Relaxed surfaces of TaSc4C4 (C2/m)

Miller indices refer to the conventional cell with roughly a = 23.2 Å, b = 3.2 Å, c = 6.5 Å, beta = 98.4°. A slab's termination, or an adsorbate's site, needn't be the most stable one. Unless it was free, the lattice is the bulk crystal's, which may come from another functional.

A (100) slab (8 C, 8 Sc and 2 Ta atoms, net moment 0.8 μB), relaxed in PBEsol with the first 4 atoms held:
18
Lattice="3.2308 0 0 0 6.4725 0 0 0 24.1824" pbc="T T F"
C 1.615 1.569 12.125
Ta 0 3.131 12.151
C 1.615 4.695 12.183
Sc 0 6.36 12.241
Sc 0 6.406 7.428
C 1.615 1.518 7.631
Sc 0 3.173 7.622
C 1.615 4.831 7.651
Sc 1.615 1.65 9.852
Sc 1.615 4.657 9.875
C 0 3.158 9.982
Sc 1.615 1.482 14.362
C 0 3.155 14.425
Ta 1.615 4.706 14.4
C 0 6.268 14.478
Sc 0 3.218 16.624
C 1.615 4.695 16.632
Sc 0 6.176 16.652

A (11-2) slab (40 C, 40 Sc and 10 Ta atoms, net moment 7.7 μB), relaxed in PBEsol:
90
Lattice="9.1459 0 0 -2.345 11.4841 0 0 0 24.2158" pbc="T T F"
Sc 2.041 9.127 7.206
Sc -0.183 2.359 7.253
C -0.001 0.073 7.503
Sc 6.855 0.137 7.534
Sc 4.696 2.346 7.521
C 6.869 2.446 7.53
C -0.063 9.028 7.51
Sc 6.926 9.115 7.518
Sc -0.071 11.336 7.532
C 2.228 11.407 7.501
C -0.084 4.641 7.567
C 4.618 4.583 7.638
Sc 2.237 4.735 7.622
Sc 4.548 6.742 7.619
C 6.869 6.807 7.616
C 2.162 6.931 7.565
Ta 6.865 4.629 7.777
Ta -0.052 6.852 7.761
Sc -0.129 9.194 9.74
Sc 4.563 0.074 9.767
Sc 6.77 2.271 9.75
C 4.556 2.38 9.787
Ta 4.522 4.558 9.843
C 6.816 4.594 9.818
C -0.072 6.91 9.802
C 6.791 9.07 9.774
Sc 6.79 11.383 9.764
C -0.061 11.472 9.776
C 4.511 11.463 9.778
Sc 2.343 2.28 9.88
Sc 0 4.634 9.89
C 2.313 4.552 9.87
Sc 2.266 6.805 9.862
C 4.567 6.855 9.865
Ta 6.785 6.917 9.869
Sc 4.578 9.162 9.872
Sc 4.498 2.278 11.997
C 6.784 6.89 12.043
Sc 6.734 9.182 12.004
Sc 2.297 0.068 12.11
C 2.292 2.376 12.114
Ta 2.289 4.561 12.122
C 4.523 4.592 12.066
Sc 6.839 4.647 12.107
Sc -0.023 6.791 12.109
C 2.294 6.846 12.15
Ta 4.527 6.877 12.094
C 4.525 9.062 12.102
Sc 4.519 11.37 12.106
C -2.337 11.461 12.108
C 2.236 11.461 12.108
Sc 0.083 2.255 12.212
C 0.032 4.547 12.173
Sc 2.318 9.16 12.219
Sc 2.238 2.276 14.343
Ta 0.031 4.52 14.347
Sc 6.817 6.803 14.326
C 4.503 6.885 14.346
Sc 4.473 9.158 14.336
C 0.025 2.368 14.442
C 6.888 4.528 14.414
C 2.249 4.582 14.351
Sc 4.55 4.633 14.354
C 0 6.843 14.398
Ta 2.294 6.88 14.373
C 2.26 9.058 14.429
Sc 2.253 11.364 14.449
C 4.533 11.449 14.44
C -0.039 11.459 14.438
Sc 0.026 0.055 14.451
Sc 6.945 2.243 14.476
Sc 0.046 9.167 14.466
Ta -0.049 6.809 16.438
Ta 6.868 4.586 16.454
C -0.053 4.631 16.599
Sc 2.268 4.696 16.596
Sc 4.579 6.702 16.594
C 6.9 6.797 16.648
C 2.198 6.854 16.578
C 4.588 0.031 16.715
Sc 6.887 0.102 16.684
Sc -0.11 2.323 16.698
C 6.879 2.41 16.706
C 4.654 4.506 16.651
C -0.052 8.991 16.686
Sc 2.12 9.091 16.695
Sc -0.039 11.301 16.681
C 6.817 11.364 16.713
Sc 4.775 2.311 17.01
Sc 6.999 9.079 16.963

A (601) slab (32 C, 32 Sc and 8 Ta atoms, net moment 2.4 μB), relaxed in PBEsol with the first 28 atoms held:
72
Lattice="3.2308 0 0 1.6154 24.0389 0 0 0 26.8978" pbc="T T F"
Sc 3.231 13.204 11.234
C 1.615 3.702 11.311
Sc 1.615 18.529 11.381
C 3.231 9.094 11.639
Sc 3.231 23.96 11.809
Sc 3.231 5.234 12.013
C 1.615 14.48 12.05
C 3.231 19.902 12.249
C 3.231 1.284 12.447
Sc 1.615 10.53 12.485
Sc 3.231 15.843 12.689
C 1.615 6.67 12.859
Sc 1.615 21.274 13.116
C 3.231 12.062 13.186
Sc 1.615 2.56 13.264
Ta 3.231 8.028 13.634
C 3.231 22.745 13.795
Ta 1.615 13.422 13.955
Sc 3.231 18.89 14.326
C 1.615 9.388 14.403
Sc 3.231 0.176 14.473
C 3.231 14.78 14.731
Sc 1.615 5.608 14.901
Sc 3.231 10.921 15.105
C 1.615 20.166 15.142
C 1.615 1.549 15.341
C 3.231 6.97 15.539
Sc 1.615 16.216 15.577
Ta 1.615 20.835 7.71
Sc 1.615 12.999 7.916
Ta 1.615 2.174 8.068
C 3.231 22.042 8.131
Sc 3.231 7.605 8.247
C 3.231 3.373 8.517
Sc 3.231 18.278 8.744
C 1.615 8.855 8.908
Sc 1.615 23.63 8.869
C 3.231 13.892 9.105
C 3.231 12.405 9.17
C 1.615 19.67 9.332
Sc 1.615 4.913 9.399
Sc 3.231 10.212 9.613
C 1.615 1.003 9.713
C 3.231 6.391 10.042
Sc 1.615 15.521 9.986
Sc 3.231 20.987 10.302
C 3.231 17.018 10.484
Ta 3.231 2.39 10.646
Ta 1.615 7.76 10.927
Sc 3.231 21.568 15.799
C 1.615 12.401 15.972
Sc 3.231 2.913 16.192
C 3.231 17.783 16.294
Sc 1.615 8.292 16.353
Ta 3.231 13.772 16.681
Ta 1.615 19.03 16.898
C 1.615 4.414 16.998
Sc 1.615 0.453 17.438
C 1.615 22.515 17.422
Sc 3.231 5.881 17.554
C 1.615 15.187 17.579
C 1.615 21.216 17.63
Sc 1.615 11.387 17.921
C 3.231 1.808 18.225
Sc 3.231 16.747 18.293
C 1.615 7.384 18.458
C 3.231 12.719 18.669
Sc 1.615 3.103 18.765
C 1.615 18.473 18.972
Sc 3.231 8.459 19.213
Sc 3.231 19.875 19.172
Sc 1.615 13.969 19.359
